Relaxed structures from a DFT study of interstitial O in a stack of amorphous Al2O3 between TiN(001) electrodes with 5.2 more O per nm²

They can include metastable forms and reference structures, such as a clean host or a free molecule. Learned potentials proposed many of the starting structures, and made any amorphous part.

A periodic cell (Al68N65O115Ti65), relaxed in r2SCAN:
313
Lattice="10.79 0 0 0 10.79 0 0.1492 -0.0123 27.499" pbc="T T T"
Ti 10.632 6.853 0.047
Ti 8.067 8.498 0.027
N 0.97 0.544 0.12
N 5.144 1.323 0.13
N 9.306 2.175 0.107
N 2.664 2.981 0.13
N 6.793 3.823 0.112
N 0.172 4.604 0.073
Ti 2.308 5.022 0.051
N 4.324 5.462 0.069
N 8.486 6.354 0.065
N 5.929 7.958 0.145
N 7.625 10.466 0.115
N 1.833 7.161 0.211
N 10.113 8.846 0.153
N 3.486 9.622 0.178
N 8.883 4.214 2.086
Ti 8.452 6.296 2.112
N 10.562 6.736 2.142
N 9.709 0.105 2.181
Ti 0.971 0.543 2.217
N 3.065 0.926 2.194
Ti 5.141 1.352 2.19
N 7.213 1.752 2.177
Ti 9.299 2.131 2.195
N 0.587 2.573 2.167
Ti 2.69 2.97 2.215
N 4.724 3.402 2.213
Ti 6.782 3.78 2.186
Ti 0.182 4.603 2.172
N 2.249 5.052 2.167
Ti 4.32 5.466 2.216
N 6.381 5.894 2.152
Ti 1.867 7.163 2.223
N 3.88 7.555 2.187
Ti 5.894 7.995 2.161
N 8.041 8.406 2.159
Ti 10.15 8.859 2.23
N 1.406 9.246 2.202
Ti 3.465 9.656 2.225
N 5.544 10.075 2.17
Ti 7.618 10.512 2.201
N 8.658 6.173 4.06
N 5.783 8.102 4.15
Ti 8.068 8.419 4.219
Ti 9.698 0.099 4.325
N 0.987 0.501 4.324
Ti 3.067 0.928 4.348
N 5.14 1.335 4.32
Ti 7.216 1.747 4.335
N 9.299 2.16 4.311
Ti 0.587 2.574 4.345
N 2.655 2.998 4.324
N 6.798 3.84 4.323
Ti 8.883 4.22 4.288
N 0.179 4.64 4.299
Ti 2.243 5.064 4.3
N 4.335 5.483 4.339
Ti 6.387 5.884 4.285
Ti 10.555 6.721 4.261
N 1.819 7.145 4.333
Ti 3.871 7.559 4.349
N 10.098 8.805 4.343
Ti 1.383 9.219 4.327
N 3.462 9.645 4.324
Ti 5.556 10.069 4.322
N 7.637 10.451 4.331
Ti 4.731 3.406 4.361
O 7.283 7.152 5.382
Ti 0.99 0.496 6.444
Ti 5.14 1.316 6.436
Ti 9.314 2.152 6.44
Ti 2.632 2.979 6.433
Ti 0.162 4.669 6.413
N 10.511 6.742 6.45
Ti 3.463 9.63 6.42
N 9.721 0.104 6.471
N 3.064 0.914 6.491
N 7.223 1.745 6.489
N 0.576 2.587 6.493
N 4.711 3.387 6.508
Ti 6.8 3.821 6.494
N 8.877 4.264 6.488
N 2.22 5.065 6.485
Ti 4.292 5.479 6.501
Ti 8.529 6.331 6.548
Ti 1.768 7.147 6.47
N 3.906 7.558 6.506
Ti 5.985 7.998 6.49
Ti 10.116 8.828 6.523
N 1.401 9.221 6.482
N 5.568 10.034 6.476
Ti 7.663 10.466 6.489
N 6.265 5.739 6.703
N 8.147 8.564 6.808
N 1.03 0.513 8.504
N 5.124 1.318 8.504
N 9.321 2.173 8.494
N 2.641 2.974 8.522
N 6.815 3.787 8.546
N 8.464 6.323 8.543
N 1.781 7.133 8.495
N 5.964 7.982 8.525
N 3.483 9.627 8.511
N 0.136 4.678 8.582
N 4.271 5.482 8.573
N 10.142 8.825 8.595
N 7.642 10.511 8.601
Ti 3.058 0.871 8.713
Ti 7.23 1.698 8.718
Ti 0.607 2.587 8.706
Ti 4.657 3.326 8.687
Ti 8.914 4.211 8.696
Ti 6.436 5.931 8.719
Ti 3.897 7.597 8.697
Ti 2.17 5.102 8.783
Ti 1.405 9.195 8.839
Ti 5.529 10.047 8.784
Ti 9.78 0.13 8.927
Ti 8.034 8.495 8.851
Ti 10.454 6.766 9.035
O 7.18 1.938 10.505
O 4.831 3.585 10.531
O 6.268 5.573 10.544
O 1.581 8.993 10.542
O 10.019 0.199 10.6
O 3.113 0.919 10.625
O 0.578 2.632 10.612
O 8.652 4.135 10.576
O 2.478 5.174 10.55
O 3.908 7.313 10.56
O 5.487 9.942 10.565
O 10.124 6.897 10.741
Al 4.395 5.522 10.795
O 7.878 8.539 10.829
Al 6.758 3.778 10.865
Al 10.009 3.459 11.528
Al 2.635 8.102 11.61
Al 1.972 1.905 11.652
Al 4.366 0.149 11.775
Al 9.22 7.969 11.863
Al 6.844 9.633 11.961
Al 7.332 1.478 12.276
O 2.671 3.373 12.28
Al 1.916 4.995 12.329
Al 10.095 0.077 12.428
O 3.587 9.387 12.386
O 8.267 10.673 12.409
O 5.982 0.326 12.532
O 9.094 2.258 12.464
O 6.38 3.107 12.536
O 0.164 4.558 12.493
O 4.445 5.239 12.539
O 10.425 9.089 12.547
O 1.971 6.795 12.57
O 1.032 0.885 12.714
Al 4.491 3.319 12.727
O 4.016 1.486 12.968
O 6.044 8.571 13.244
O 8.61 7.767 13.543
Al 4.397 8.765 13.832
Al 9.299 2.462 14.22
Al 10.41 8.336 14.177
O 10.033 0.556 14.273
O 8.95 4.25 14.33
O 1.924 4.954 14.327
Al 4.816 5.639 14.307
Al 10.777 4.651 14.375
O 3.829 7.184 14.407
O 1.462 8.63 14.421
Al 0.974 1.266 14.51
O 4.421 3.862 14.524
O 6.544 6.117 14.52
O 10.703 6.548 14.46
Al 1.951 6.861 14.455
Al 7.113 7.958 14.538
O 0.177 2.844 14.628
Al 4.031 1.054 14.695
O 2.578 2.005 14.929
O 3.841 10.067 14.942
O 7.989 1.604 15.028
Al 2.807 3.695 15.267
Al 7.816 5.15 15.282
O 7.404 9.709 15.324
Al 8.848 10.7 15.42
O 9.87 9.082 15.701
Al 2.262 9.54 15.658
O 1.331 0.185 15.912
O 5.207 1.484 15.939
Al 6.748 2.283 15.989
O 1.523 6.841 16.223
O 6.082 7.968 16.201
O 6.958 3.984 16.279
O 8.677 6.343 16.322
Al 10.535 6.461 16.291
O 10.7 4.723 16.373
O 4.361 5.544 16.507
O 2.351 3.703 17.018
Al 6.901 9.36 16.985
Al 5.449 6.681 17.174
O 2.786 8.821 17.207
O 8.892 0.112 17.262
Al 0.614 3.639 17.516
Al 9.799 9.249 17.487
O 10.806 1.97 17.57
Al 1.319 0.698 17.655
O 6.961 1.907 17.745
O 3.284 0.868 17.821
Al 5.09 1.433 17.828
Al 1.722 7.435 17.829
Al 3.608 4.692 17.885
O 10.521 7.473 17.862
Al 8.267 6.741 18.006
O 8.143 8.516 17.962
O 0.556 9.894 18.041
O 5.665 10.198 18.012
Al 6.862 3.846 18.148
O 6.725 5.868 18.148
O 4.863 3.338 18.172
Al 4.131 9.248 18.212
Al 9.005 1.683 18.273
O 8.721 3.539 18.372
O 2.357 5.895 18.497
O 4.707 7.589 18.503
O 0.376 3.971 19.323
O 9.177 6.162 19.47
O 1.47 0.724 19.559
Al 3.201 1.02 19.618
O 1.441 7.862 19.636
O 5.026 1.27 19.749
Al 9.451 4.41 19.695
O 4.324 5.269 19.788
Al 0.944 9.792 19.791
O 3.726 9.902 19.816
O 6.622 3.785 19.903
Al 10.445 7.426 19.883
O 9.206 1.24 20.037
Al 4.852 3.359 20.134
Al 5.28 6.884 20.095
O 9.994 9.209 20.082
O 3.063 2.773 20.179
Al 2.763 6.286 20.176
Al 5.65 10.303 20.227
O 6.211 8.515 20.364
Al 1.529 3.48 20.618
Al 8.832 10.339 21.002
O 3.759 7.463 21.092
O 7.103 0.159 21.164
O 1.865 5.143 21.2
O 8.918 3.906 21.326
O 6.543 6.198 21.275
O 1.669 9.779 21.426
Al 6.902 4.385 21.527
Al 9.646 2.118 21.638
O 10.639 6.856 21.627
Al 3.393 9.168 21.608
O 0.563 2.669 21.846
Al 6.971 7.855 21.802
O 5.34 3.458 21.917
O 4.903 10.093 21.923
O 8.485 8.702 22.031
O 9.894 0.325 22.247
Al 0.932 5.767 22.52
Al 6.034 0.408 22.663
Al 0.663 10.445 22.732
Al 9.748 7.797 22.855
O 7.284 4.623 23.273
O 4.72 1.374 23.422
O 9.037 2.448 23.381
O 2.76 3.522 23.448
O 1.637 0.916 23.514
Al 4.501 3.321 23.523
O 6.408 7.744 23.497
O 0.231 8.867 23.487
O 3.047 9.43 23.469
Al 1.249 2.706 23.601
Al 9.016 4.322 23.597
O 0.14 4.573 23.591
O 2.004 6.719 23.552
O 9.006 6.446 23.702
O 4.687 5.286 23.78
O 7.335 10.639 23.781
Al 6.284 5.954 23.938
Al 3.308 0.372 23.973
Al 1.835 8.366 24.208
Al 8.533 1.077 24.414
Al 3.241 5.853 24.535
Al 6.949 9.058 24.608
O 9.722 0.256 25.436
O 0.694 2.869 25.416
O 4.873 3.31 25.385
O 9.201 4.517 25.495
Al 0.34 4.756 25.473
Al 8.751 6.472 25.49
O 3.763 7.295 25.485
O 7.451 1.818 25.587
O 6.903 6.016 25.591
O 8.229 8.297 25.588
O 5.667 9.729 25.584
O 3.253 0.767 25.655
O 2.143 5.084 25.675
O 10.636 6.552 25.717
O 1.575 9.103 25.73
Ti 4.888 3.361 27.09
Ti 9.861 0.107 27.189
Ti 0.76 2.515 27.245
Ti 3.981 7.548 27.227
Ti 7.328 1.717 27.309
Ti 5.637 10.006 27.319
Ti 3.235 0.908 27.362
Ti 6.467 5.893 27.425
Ti 1.562 9.269 27.441
Ti 8.982 4.12 27.464

A periodic cell (Al68N65O115Ti65), relaxed in r2SCAN:
313
Lattice="10.79 0 0 0 10.79 0 0.1492 -0.0123 27.499" pbc="T T T"
Ti 8.832 4.177 0.035
Ti 8.047 8.453 0.039
N 0.957 0.529 0.114
N 5.135 1.31 0.128
N 9.3 2.15 0.088
N 2.648 2.97 0.129
N 6.766 3.813 0.094
N 0.164 4.603 0.072
Ti 2.273 5.017 0.05
N 4.307 5.459 0.08
N 8.469 6.349 0.079
Ti 10.605 6.845 0.057
N 7.612 10.449 0.119
N 1.824 7.148 0.224
N 5.929 7.946 0.174
N 10.108 8.827 0.167
N 3.482 9.605 0.188
N 8.858 4.224 2.068
N 6.37 5.889 2.144
N 9.696 0.085 2.171
Ti 0.965 0.536 2.215
N 3.059 0.907 2.194
Ti 5.136 1.336 2.184
N 7.197 1.734 2.169
Ti 9.279 2.105 2.155
N 0.572 2.567 2.165
Ti 2.674 2.973 2.207
N 4.706 3.391 2.202
Ti 6.74 3.796 2.155
Ti 0.171 4.59 2.172
N 2.237 5.052 2.175
Ti 4.308 5.463 2.225
Ti 8.447 6.328 2.172
N 10.536 6.728 2.175
Ti 1.847 7.141 2.244
N 3.889 7.546 2.215
Ti 5.926 7.959 2.205
N 8.029 8.394 2.163
Ti 10.117 8.863 2.243
N 1.404 9.228 2.209
Ti 3.479 9.626 2.222
N 5.543 10.041 2.191
Ti 7.616 10.467 2.203
Ti 8.857 4.222 4.077
Ti 9.705 0.081 4.292
N 0.983 0.503 4.311
Ti 3.058 0.897 4.332
N 5.129 1.324 4.306
Ti 7.203 1.747 4.319
N 9.285 2.122 4.27
Ti 0.543 2.586 4.348
N 2.629 2.988 4.315
Ti 4.712 3.384 4.324
N 6.754 3.804 4.273
N 0.134 4.648 4.342
Ti 2.223 5.072 4.296
N 4.309 5.477 4.329
Ti 6.407 5.864 4.318
N 8.463 6.292 4.338
Ti 10.519 6.714 4.299
N 1.822 7.147 4.336
N 5.97 7.962 4.321
Ti 8.03 8.375 4.284
N 10.118 8.801 4.33
Ti 1.417 9.217 4.32
N 3.477 9.63 4.322
Ti 5.537 10.054 4.327
N 7.624 10.457 4.314
Ti 3.901 7.573 4.356
O 8.547 3.768 6.014
Ti 1.004 0.494 6.426
Ti 5.127 1.292 6.419
Ti 2.659 2.998 6.423
N 10.574 6.795 6.447
Ti 5.992 7.984 6.423
Ti 3.481 9.628 6.417
Ti 7.627 10.422 6.439
N 9.718 0.061 6.467
N 3.058 0.913 6.481
N 7.184 1.704 6.467
Ti 9.321 1.961 6.453
N 0.542 2.614 6.491
N 4.677 3.398 6.497
Ti 6.599 3.803 6.471
Ti 0.286 4.741 6.459
N 2.259 5.096 6.499
Ti 4.276 5.51 6.466
N 6.431 5.89 6.474
Ti 8.527 6.503 6.464
Ti 1.805 7.182 6.456
N 3.911 7.575 6.501
N 8.047 8.438 6.488
Ti 10.128 8.853 6.456
N 1.415 9.23 6.469
N 5.555 10.046 6.471
N 9.135 4.646 6.904
N 1.029 0.522 8.5
N 5.128 1.331 8.501
N 9.317 2.196 8.467
N 2.653 2.984 8.523
N 6.826 3.835 8.467
N 4.335 5.508 8.535
N 1.822 7.166 8.499
N 6.007 7.985 8.515
N 3.495 9.636 8.507
N 8.47 6.445 8.607
N 10.108 8.849 8.556
N 7.641 10.489 8.554
Ti 3.067 0.885 8.712
Ti 7.25 1.73 8.674
Ti 0.616 2.576 8.686
Ti 4.649 3.334 8.691
N 0.212 4.748 8.679
Ti 6.473 5.944 8.69
Ti 3.933 7.616 8.68
Ti 9.017 4.359 8.848
Ti 2.186 5.141 8.792
Ti 1.434 9.223 8.825
Ti 5.549 10.066 8.766
Ti 9.774 0.106 8.919
Ti 8.002 8.454 8.918
Ti 10.48 6.853 9.042
O 7.183 1.962 10.477
O 4.859 3.608 10.524
O 6.295 5.595 10.508
O 1.583 9.007 10.531
O 10.012 0.192 10.592
O 3.117 0.93 10.624
O 0.571 2.628 10.612
O 2.531 5.195 10.555
O 3.937 7.334 10.551
O 5.504 9.954 10.557
O 8.623 4.149 10.688
Al 4.426 5.55 10.792
O 10.165 6.943 10.759
O 7.882 8.533 10.825
Al 6.758 3.79 10.892
Al 1.971 1.916 11.646
Al 10.019 3.44 11.561
Al 2.645 8.108 11.59
Al 4.366 0.157 11.768
Al 9.241 7.986 11.875
Al 6.828 9.641 11.961
Al 7.333 1.476 12.249
O 2.683 3.384 12.269
Al 1.924 5.004 12.319
Al 10.089 0.099 12.427
O 3.592 9.393 12.377
O 8.26 10.665 12.388
O 5.979 0.335 12.532
O 9.109 2.222 12.476
O 6.383 3.097 12.543
O 0.176 4.559 12.496
O 4.488 5.246 12.534
O 1.986 6.803 12.564
O 10.431 9.112 12.56
O 1.031 0.899 12.713
Al 4.495 3.324 12.732
O 4.015 1.492 12.966
O 6.046 8.573 13.241
O 8.613 7.778 13.542
Al 4.395 8.768 13.825
Al 9.301 2.455 14.233
Al 10.422 8.349 14.185
O 10.037 0.553 14.28
O 8.953 4.246 14.323
O 1.932 4.96 14.324
Al 4.827 5.644 14.306
Al 10.784 4.653 14.375
O 3.836 7.187 14.404
O 1.472 8.635 14.423
Al 0.979 1.269 14.509
O 4.424 3.87 14.522
O 6.553 6.122 14.52
O 10.707 6.554 14.456
Al 1.957 6.865 14.453
Al 7.117 7.963 14.54
O 0.18 2.845 14.629
Al 4.033 1.058 14.692
O 2.582 2.013 14.927
O 3.845 10.071 14.937
O 8 1.599 15.049
Al 2.812 3.703 15.269
Al 7.822 5.148 15.28
O 7.41 9.708 15.327
Al 8.856 10.698 15.432
O 9.876 9.081 15.712
Al 2.27 9.543 15.661
O 1.339 0.189 15.91
O 5.207 1.486 15.938
Al 6.748 2.281 15.993
O 1.526 6.845 16.222
O 6.083 7.969 16.202
O 6.96 3.982 16.274
O 8.681 6.342 16.319
Al 10.539 6.465 16.289
O 10.704 4.726 16.367
O 4.362 5.545 16.507
O 2.351 3.707 17.018
Al 6.903 9.359 16.989
Al 5.453 6.68 17.174
O 2.796 8.82 17.206
O 8.893 0.107 17.274
Al 0.613 3.64 17.514
Al 9.802 9.247 17.501
O 10.806 1.97 17.566
Al 1.321 0.701 17.654
O 6.959 1.907 17.748
O 3.28 0.876 17.821
Al 5.086 1.436 17.829
Al 1.724 7.438 17.829
Al 3.608 4.695 17.888
O 10.523 7.471 17.864
Al 8.271 6.737 18.005
O 8.143 8.511 17.964
O 0.567 9.89 18.037
O 5.665 10.197 18.013
Al 6.861 3.848 18.146
O 6.731 5.861 18.141
O 4.862 3.34 18.172
Al 4.137 9.242 18.216
Al 9.003 1.682 18.275
O 8.72 3.539 18.367
O 2.358 5.898 18.497
O 4.713 7.585 18.507
O 0.375 3.97 19.32
O 9.179 6.16 19.47
O 1.467 0.727 19.559
Al 3.199 1.022 19.619
O 1.442 7.863 19.636
O 5.024 1.27 19.748
Al 9.45 4.407 19.692
O 4.32 5.269 19.791
Al 0.946 9.793 19.789
O 3.722 9.902 19.814
O 6.619 3.786 19.901
Al 10.445 7.426 19.884
O 9.203 1.238 20.037
Al 4.85 3.362 20.136
Al 5.275 6.885 20.103
O 9.992 9.212 20.069
O 3.062 2.774 20.181
Al 2.758 6.286 20.178
Al 5.647 10.306 20.231
O 6.205 8.517 20.371
Al 1.526 3.48 20.619
Al 8.83 10.34 20.999
O 3.754 7.464 21.094
O 7.099 0.161 21.167
O 1.858 5.144 21.2
O 8.91 3.896 21.317
O 6.544 6.197 21.273
O 1.665 9.781 21.427
Al 6.907 4.381 21.526
Al 9.639 2.119 21.638
O 10.639 6.862 21.627
Al 3.389 9.169 21.611
O 0.559 2.668 21.844
Al 6.974 7.853 21.802
O 5.341 3.455 21.918
O 4.894 10.099 21.923
O 8.487 8.704 22.022
O 9.89 0.324 22.246
Al 0.925 5.767 22.522
Al 6.03 0.407 22.668
Al 0.661 10.449 22.733
Al 9.746 7.802 22.854
O 7.283 4.625 23.272
O 4.716 1.374 23.426
O 9.03 2.442 23.382
O 2.755 3.528 23.447
O 1.635 0.92 23.513
Al 4.497 3.321 23.523
O 6.405 7.743 23.494
O 0.229 8.871 23.488
O 3.042 9.427 23.471
Al 1.244 2.711 23.601
Al 9.007 4.311 23.622
O 0.135 4.57 23.588
O 1.999 6.717 23.555
O 9.002 6.458 23.698
O 4.682 5.285 23.778
O 7.328 10.626 23.781
Al 6.279 5.953 23.938
Al 3.304 0.37 23.973
Al 1.829 8.364 24.208
Al 8.53 1.064 24.41
Al 3.232 5.841 24.536
Al 6.946 9.049 24.614
O 9.711 0.231 25.431
O 0.681 2.864 25.412
O 4.855 3.309 25.386
O 9.195 4.534 25.485
Al 0.318 4.753 25.476
Al 8.745 6.46 25.485
O 3.763 7.279 25.494
O 7.437 1.801 25.575
O 6.891 6.018 25.593
O 8.221 8.287 25.596
O 5.661 9.71 25.595
O 3.247 0.753 25.657
O 2.128 5.079 25.675
O 10.629 6.558 25.729
O 1.573 9.086 25.738
Ti 4.871 3.356 27.091
Ti 9.846 0.086 27.185
Ti 0.733 2.497 27.237
Ti 3.978 7.526 27.236
Ti 7.324 1.719 27.296
Ti 5.643 9.989 27.329
Ti 3.223 0.896 27.364
Ti 6.469 5.886 27.429
Ti 1.556 9.248 27.449

A periodic cell (Al68N65O115Ti65), relaxed in r2SCAN:
313
Lattice="10.79 0 0 0 10.79 0 0.1492 -0.0123 27.499" pbc="T T T"
N 9.449 2.204 0.001
N 0.973 0.527 0.122
N 5.12 1.316 0.147
N 6.758 3.835 0.088
N 0.171 4.608 0.094
Ti 2.28 5.05 0.086
N 4.309 5.471 0.092
N 8.485 6.353 0.113
Ti 10.587 6.85 0.089
Ti 8.055 8.501 0.06
N 7.601 10.428 0.051
N 2.668 2.983 0.151
N 1.822 7.15 0.247
N 5.928 7.95 0.194
N 10.108 8.842 0.189
N 3.472 9.6 0.209
N 7.688 1.78 1.53
Ti 6.79 3.76 2.04
N 8.871 4.221 2.147
N 9.723 0.088 2.229
N 3.004 0.894 2.222
Ti 4.957 1.317 2.243
Ti 9.46 2.155 2.246
N 0.62 2.584 2.204
Ti 2.629 2.975 2.228
Ti 0.15 4.636 2.221
N 2.241 5.061 2.205
N 6.382 5.843 2.166
Ti 8.429 6.285 2.196
N 10.528 6.733 2.199
N 3.888 7.543 2.244
Ti 5.922 7.967 2.234
N 8.019 8.434 2.186
N 1.392 9.217 2.236
N 5.533 10.051 2.224
Ti 7.611 10.583 2.189
Ti 0.998 0.499 2.255
N 4.71 3.403 2.255
Ti 4.341 5.453 2.258
Ti 1.855 7.165 2.273
Ti 10.113 8.856 2.271
Ti 3.458 9.609 2.258
N 6.859 1.743 2.604
N 9.269 2.158 4.34
Ti 8.932 4.237 4.33
N 0.156 4.651 4.35
Ti 2.208 5.064 4.34
Ti 6.37 5.955 4.335
N 8.442 6.3 4.328
Ti 10.515 6.715 4.317
N 5.959 7.968 4.348
Ti 8.037 8.404 4.325
Ti 9.673 0.097 4.36
N 0.969 0.489 4.364
Ti 3.047 0.903 4.401
N 5.095 1.315 4.388
Ti 0.596 2.579 4.399
N 2.634 2.985 4.359
Ti 4.633 3.388 4.392
O 6.777 3.834 4.405
N 4.306 5.463 4.368
N 1.8 7.138 4.37
Ti 3.881 7.532 4.393
N 10.106 8.804 4.37
Ti 1.378 9.205 4.36
N 3.46 9.613 4.365
Ti 5.548 10.021 4.377
N 7.615 10.444 4.364
Ti 7.217 1.64 4.519
Ti 8.459 6.335 6.448
N 9.7 0.07 6.498
Ti 0.968 0.457 6.473
N 3.043 0.898 6.523
Ti 5.123 1.313 6.481
Ti 9.292 2.139 6.472
N 0.563 2.58 6.524
Ti 2.624 2.97 6.465
N 4.715 3.394 6.529
N 8.863 4.234 6.504
Ti 0.125 4.687 6.459
N 2.212 5.061 6.506
Ti 4.303 5.47 6.487
N 6.381 5.887 6.5
N 10.51 6.726 6.471
Ti 1.769 7.149 6.483
N 3.881 7.546 6.523
Ti 5.97 7.961 6.451
N 8.033 8.383 6.502
Ti 10.104 8.786 6.496
N 1.382 9.2 6.504
Ti 3.451 9.62 6.458
N 5.543 10.029 6.511
Ti 7.648 10.42 6.499
N 7.203 1.738 6.571
Ti 6.795 3.832 6.587
N 1.011 0.493 8.52
N 5.107 1.31 8.546
N 9.306 2.16 8.531
N 2.637 2.967 8.546
N 6.807 3.816 8.531
N 8.434 6.34 8.538
N 1.773 7.125 8.513
N 5.985 7.96 8.54
N 3.467 9.608 8.529
N 0.126 4.68 8.589
N 4.301 5.485 8.555
N 10.079 8.794 8.565
N 7.633 10.451 8.588
Ti 3.052 0.867 8.732
Ti 7.226 1.661 8.708
Ti 0.588 2.557 8.717
Ti 4.628 3.33 8.698
Ti 8.915 4.221 8.695
Ti 6.448 5.969 8.734
Ti 3.893 7.577 8.689
Ti 2.15 5.099 8.78
Ti 1.394 9.179 8.846
Ti 5.524 10.022 8.783
Ti 9.759 0.1 8.921
Ti 8.001 8.441 8.906
Ti 10.424 6.765 9.015
O 7.162 1.948 10.507
O 4.841 3.605 10.543
O 2.49 5.174 10.547
O 6.28 5.594 10.531
O 1.558 8.986 10.55
O 10.01 0.169 10.594
O 3.103 0.913 10.639
O 0.574 2.627 10.624
O 8.641 4.141 10.581
O 3.91 7.312 10.561
O 5.496 9.939 10.578
O 10.114 6.896 10.731
Al 4.397 5.528 10.8
O 7.874 8.52 10.822
Al 6.761 3.776 10.871
Al 10 3.458 11.524
Al 2.634 8.101 11.603
Al 1.972 1.908 11.662
Al 4.366 0.151 11.777
Al 9.23 7.96 11.866
Al 6.828 9.639 11.966
Al 7.325 1.48 12.268
O 2.671 3.382 12.282
Al 1.906 4.998 12.319
Al 10.091 0.077 12.421
O 3.584 9.387 12.382
O 8.259 10.667 12.392
O 9.092 2.251 12.461
O 6.384 3.113 12.547
O 0.156 4.561 12.489
O 4.463 5.248 12.544
O 10.422 9.089 12.549
O 5.975 0.328 12.556
O 1.969 6.795 12.568
O 1.029 0.882 12.715
Al 4.494 3.329 12.725
O 4.012 1.495 12.962
O 6.042 8.567 13.243
O 8.606 7.767 13.539
Al 4.393 8.765 13.827
Al 9.297 2.463 14.216
Al 10.413 8.342 14.18
O 10.03 0.553 14.268
O 8.95 4.252 14.328
O 1.918 4.956 14.322
Al 4.817 5.642 14.318
Al 10.776 4.653 14.371
O 3.827 7.187 14.407
O 1.464 8.633 14.421
Al 0.971 1.261 14.508
O 4.416 3.865 14.525
O 6.546 6.122 14.524
O 10.702 6.552 14.458
Al 1.951 6.863 14.451
Al 7.113 7.96 14.539
O 0.176 2.842 14.626
Al 4.037 1.058 14.688
O 2.577 1.999 14.926
O 3.844 10.071 14.937
O 7.995 1.606 15.033
Al 2.799 3.691 15.253
Al 7.819 5.154 15.281
O 7.406 9.712 15.323
Al 8.849 10.704 15.421
O 9.871 9.084 15.702
Al 2.268 9.542 15.657
O 1.331 0.184 15.912
O 5.21 1.488 15.937
Al 6.75 2.287 15.988
O 1.526 6.843 16.221
O 6.086 7.973 16.203
O 6.961 3.988 16.278
O 8.681 6.347 16.321
Al 10.538 6.465 16.289
O 10.701 4.726 16.368
O 4.373 5.554 16.501
O 2.356 3.709 17.008
Al 6.904 9.366 16.985
Al 5.457 6.688 17.178
O 2.794 8.825 17.207
O 8.899 0.117 17.263
Al 0.619 3.642 17.507
Al 9.805 9.254 17.487
O 10.814 1.973 17.57
Al 1.326 0.702 17.654
O 6.965 1.91 17.744
O 3.287 0.875 17.82
Al 5.095 1.436 17.827
Al 1.727 7.439 17.825
Al 3.615 4.695 17.872
O 10.527 7.48 17.86
Al 8.273 6.749 18.005
O 8.148 8.523 17.963
O 0.562 9.898 18.042
O 5.668 10.204 18.008
Al 6.867 3.849 18.146
O 6.734 5.872 18.148
O 4.869 3.346 18.17
Al 4.137 9.253 18.215
Al 9.014 1.685 18.272
O 8.727 3.54 18.366
O 2.372 5.902 18.491
O 4.718 7.596 18.509
O 0.385 3.984 19.31
O 9.185 6.173 19.468
O 1.477 0.73 19.56
Al 3.208 1.029 19.618
O 1.449 7.866 19.634
O 5.032 1.274 19.748
Al 9.46 4.421 19.681
O 4.335 5.28 19.793
Al 0.953 9.799 19.791
O 3.73 9.908 19.819
O 6.628 3.792 19.901
Al 10.452 7.436 19.887
O 9.222 1.238 20.04
Al 4.859 3.376 20.136
Al 5.29 6.893 20.103
O 10.004 9.22 20.087
O 3.073 2.785 20.171
Al 2.776 6.297 20.169
Al 5.653 10.314 20.238
O 6.215 8.526 20.377
Al 1.542 3.499 20.603
Al 8.837 10.342 21.01
O 3.765 7.472 21.096
O 7.109 0.168 21.173
O 1.874 5.158 21.191
O 8.926 3.913 21.303
O 6.556 6.204 21.276
O 1.671 9.785 21.429
Al 6.918 4.389 21.526
Al 9.665 2.14 21.619
O 10.65 6.868 21.63
Al 3.396 9.175 21.613
O 0.585 2.679 21.826
Al 6.979 7.86 21.812
O 5.352 3.466 21.92
O 4.9 10.108 21.931
O 8.498 8.701 22.027
O 9.885 0.332 22.277
Al 0.952 5.784 22.516
Al 6.046 0.405 22.681
Al 0.672 10.45 22.739
Al 9.756 7.801 22.863
O 7.303 4.627 23.273
O 4.735 1.381 23.438
O 9.1 2.469 23.355
O 2.774 3.541 23.437
O 1.65 0.929 23.504
Al 4.514 3.33 23.528
O 6.42 7.742 23.507
O 0.24 8.871 23.494
O 3.047 9.435 23.477
Al 1.265 2.721 23.58
Al 9.033 4.327 23.611
O 0.155 4.596 23.583
O 2.02 6.725 23.562
O 9.018 6.455 23.716
O 4.705 5.289 23.797
O 7.353 10.605 23.774
Al 3.317 0.378 23.973
Al 6.303 5.954 23.951
Al 1.841 8.369 24.22
Al 8.609 1.046 24.329
Al 3.254 5.853 24.549
Al 6.955 9.051 24.632
O 9.76 0.232 25.404
O 7.5 1.849 25.424
O 0.73 2.892 25.383
O 4.843 3.315 25.405
O 9.224 4.53 25.499
Al 0.358 4.781 25.46
Al 8.757 6.477 25.507
O 3.772 7.292 25.509
O 6.914 6.018 25.607
O 8.231 8.285 25.613
O 5.659 9.713 25.602
O 3.251 0.756 25.659
O 2.149 5.1 25.695
O 10.637 6.565 25.749
O 1.576 9.085 25.752
Ti 7.187 1.683 27.124
Ti 4.822 3.393 27.111
Ti 9.885 0.126 27.159
Ti 0.79 2.504 27.194
Ti 3.975 7.519 27.254
Ti 5.631 9.948 27.349
Ti 3.224 0.88 27.366
Ti 6.481 5.91 27.445
Ti 9.088 4.097 27.467
Ti 1.555 9.242 27.464
